Relaxed structures: F-43m InAs(110) on R-3 MgPSe3(0001)

5 cells of InAs(110) on 4 of MgPSe3(0001), with [001] along [1-210]; the film is strained by +5.0% and +2.9% in the plane and −2.8% along its normal. The learned potential PET-MAD placed the film on the substrate, for up to three pairs of terminations. DFT then relaxed up to 6 Å on each side of the interface, with the rest of the substrate held and the rest of the film rigid, and the same atoms of each slab alone.

The strained slab of F-43m InAs(110) alone (55 As and 55 In atoms), relaxed in r2SCAN+rVV10:
110
Lattice="6.3918 0 0 0 22.1418 0 0 0 34.56" pbc="T T F"
As 0.603 3.541 6.636
As 0.6 7.968 6.633
As 0.601 12.397 6.636
As 0.6 16.826 6.635
As 0.601 21.254 6.635
In 1.869 1.329 7.346
In 1.869 5.758 7.345
In 1.866 10.183 7.346
In 1.868 14.616 7.345
In 1.869 19.043 7.346
In 5.5 3.544 8.84
In 5.499 7.973 8.84
In 5.498 12.401 8.841
In 5.498 16.83 8.84
In 5.497 21.258 8.839
As 3.967 1.33 8.927
As 3.966 5.758 8.928
As 3.965 10.184 8.927
As 3.967 14.615 8.926
As 3.966 19.043 8.927
In 2.285 1.333 11.037
As 0.725 3.547 10.988
In 2.285 5.761 11.037
As 0.724 7.975 10.988
In 2.284 10.189 11.037
As 0.725 12.404 10.988
In 2.285 14.618 11.037
As 0.724 16.832 10.988
In 2.284 19.046 11.037
As 0.723 21.259 10.987
As 3.946 1.329 13.095
In 5.494 3.543 13.095
As 3.946 5.757 13.095
In 5.494 7.971 13.095
As 3.946 10.185 13.095
In 5.494 12.4 13.095
As 3.946 14.614 13.095
In 5.494 16.828 13.095
As 3.946 19.042 13.095
In 5.494 21.257 13.095
In 2.298 1.329 15.187
As 0.75 3.543 15.187
In 2.298 5.757 15.187
As 0.75 7.971 15.187
In 2.298 10.186 15.187
As 0.75 12.4 15.187
In 2.298 14.614 15.187
As 0.75 16.828 15.187
In 2.298 19.042 15.187
As 0.75 21.256 15.187
As 3.946 1.329 17.279
In 5.494 3.543 17.278
As 3.946 5.757 17.279
In 5.494 7.971 17.278
As 3.946 10.185 17.279
In 5.494 12.4 17.278
As 3.946 14.614 17.279
In 5.494 16.828 17.278
As 3.946 19.042 17.279
In 5.494 21.257 17.278
In 2.298 1.329 19.37
As 0.75 3.543 19.37
In 2.298 5.757 19.37
As 0.75 7.971 19.37
In 2.298 10.186 19.37
As 0.75 12.4 19.37
In 2.298 14.614 19.37
As 0.75 16.828 19.37
In 2.298 19.042 19.37
As 0.75 21.256 19.37
As 3.946 1.329 21.462
In 5.494 3.543 21.462
As 3.946 5.757 21.462
In 5.494 7.971 21.462
As 3.946 10.185 21.462
In 5.494 12.4 21.462
As 3.946 14.614 21.462
In 5.494 16.828 21.462
As 3.946 19.042 21.462
In 5.494 21.257 21.462
In 2.284 1.336 23.522
In 2.284 5.764 23.522
In 2.284 10.193 23.522
In 2.284 14.621 23.522
In 2.284 19.049 23.522
As 0.719 3.549 23.575
As 0.719 7.978 23.575
As 0.719 12.406 23.575
As 0.719 16.834 23.575
As 0.719 21.263 23.575
As 3.966 1.339 25.633
As 3.966 5.767 25.633
As 3.966 10.196 25.633
As 3.966 14.624 25.633
As 3.966 19.052 25.633
In 5.495 3.553 25.725
In 5.495 7.982 25.725
In 5.495 12.41 25.725
In 5.495 16.838 25.725
In 5.495 21.267 25.725
In 1.867 1.34 27.211
In 1.867 5.768 27.211
In 1.867 10.196 27.211
In 1.867 14.625 27.211
In 1.867 19.053 27.211
As 0.602 3.553 27.927
As 0.602 7.981 27.927
As 0.602 12.41 27.927
As 0.602 16.838 27.927
As 0.602 21.266 27.927
